Relaxed crystal structures

Ti3Ir2Ga3 (P-62m), relaxed in r2SCAN:
{"group": "P-62m", "cell": {"a": 7.001, "c": 2.964}, "sites": [["Ti", "3f", 0.4027, 0, 0], ["Ir", "2d", "1/3", "2/3", 0.5], ["Ga", "3g", 0.7671, 0, 0.5]]}

Ti2IrB2 (Cmmm), relaxed in r2SCAN:
{"group": "Cmmm", "cell": {"a": 3.001, "b": 11.144, "c": 3.297}, "sites": [["Ir", "2a", 0, 0, 0], ["Ti", "4j", 0, 0.3591, 0.5], ["B", "4i", 0, 0.2078, 0]]}

Ti3IrB4 (Pmmm), relaxed in r2SCAN:
{"group": "Pmmm", "cell": {"a": 3.008, "b": 8.211, "c": 3.264}, "sites": [["Ir", "1a", 0, 0, 0], ["Ti", "2p", 0.5, 0.1938, 0.5], ["Ti", "1g", 0, 0.5, 0.5], ["B", "2m", 0, 0.2826, 0], ["B", "2o", 0.5, 0.3934, 0]]}

Ti3Ir2B2 (Cmmm), relaxed in r2SCAN:
{"group": "Cmmm", "cell": {"a": 2.989, "b": 17.019, "c": 3.339}, "sites": [["Ti", "2c", 0.5, 0, 0.5], ["Ir", "4i", 0, 0.0851, 0], ["Ti", "4j", 0, 0.3195, 0.5], ["B", "4i", 0, 0.2219, 0]]}

ScTi2Ir2B2 (Cmmm), relaxed in r2SCAN:
{"group": "Cmmm", "cell": {"a": 3.057, "b": 17.505, "c": 3.293}, "sites": [["Sc", "2c", 0.5, 0, 0.5], ["Ir", "4i", 0, 0.0911, 0], ["Ti", "4j", 0, 0.319, 0.5], ["B", "4i", 0, 0.2237, 0]]}

Ti2VIr2B2 (Cmmm), relaxed in r2SCAN:
{"group": "Cmmm", "cell": {"a": 2.946, "b": 16.722, "c": 3.374}, "sites": [["V", "2c", 0.5, 0, 0.5], ["Ir", "4i", 0, 0.083, 0], ["Ti", "4j", 0, 0.3221, 0.5], ["B", "4i", 0, 0.2216, 0]]}

HfTi2Ir2B2 (Cmmm), relaxed in r2SCAN:
{"group": "Cmmm", "cell": {"a": 3.047, "b": 17.353, "c": 3.405}, "sites": [["Hf", "2c", 0.5, 0, 0.5], ["Ir", "4i", 0, 0.0897, 0], ["Ti", "4j", 0, 0.317, 0.5], ["B", "4i", 0, 0.2225, 0]]}

Ti2RhIr (P4/mmm), relaxed in r2SCAN:
{"group": "P4/mmm", "cell": {"a": 4.153, "c": 3.43}, "sites": [["Ir", "1a", 0, 0, 0], ["Rh", "1c", 0.5, 0.5, 0], ["Ti", "2e", 0, 0.5, 0.5]]}

Ti2Ir2AlB2 (Cmmm), relaxed in PBE:
{"group": "Cmmm", "cell": {"a": 3.005, "b": 17.056, "c": 3.251}, "sites": [["Al", "2c", 0.5, 0, 0.5], ["Ir", "4i", 0, 0.0845, 0], ["Ti", "4j", 0, 0.3215, 0.5], ["B", "4i", 0, 0.223, 0]]}

Ti2Ir2AlB2 (Cmmm), relaxed in r2SCAN:
{"group": "Cmmm", "cell": {"a": 2.991, "b": 16.984, "c": 3.233}, "sites": [["Al", "2c", 0.5, 0, 0.5], ["Ir", "4i", 0, 0.0843, 0], ["Ti", "4j", 0, 0.3217, 0.5], ["B", "4i", 0, 0.223, 0]]}
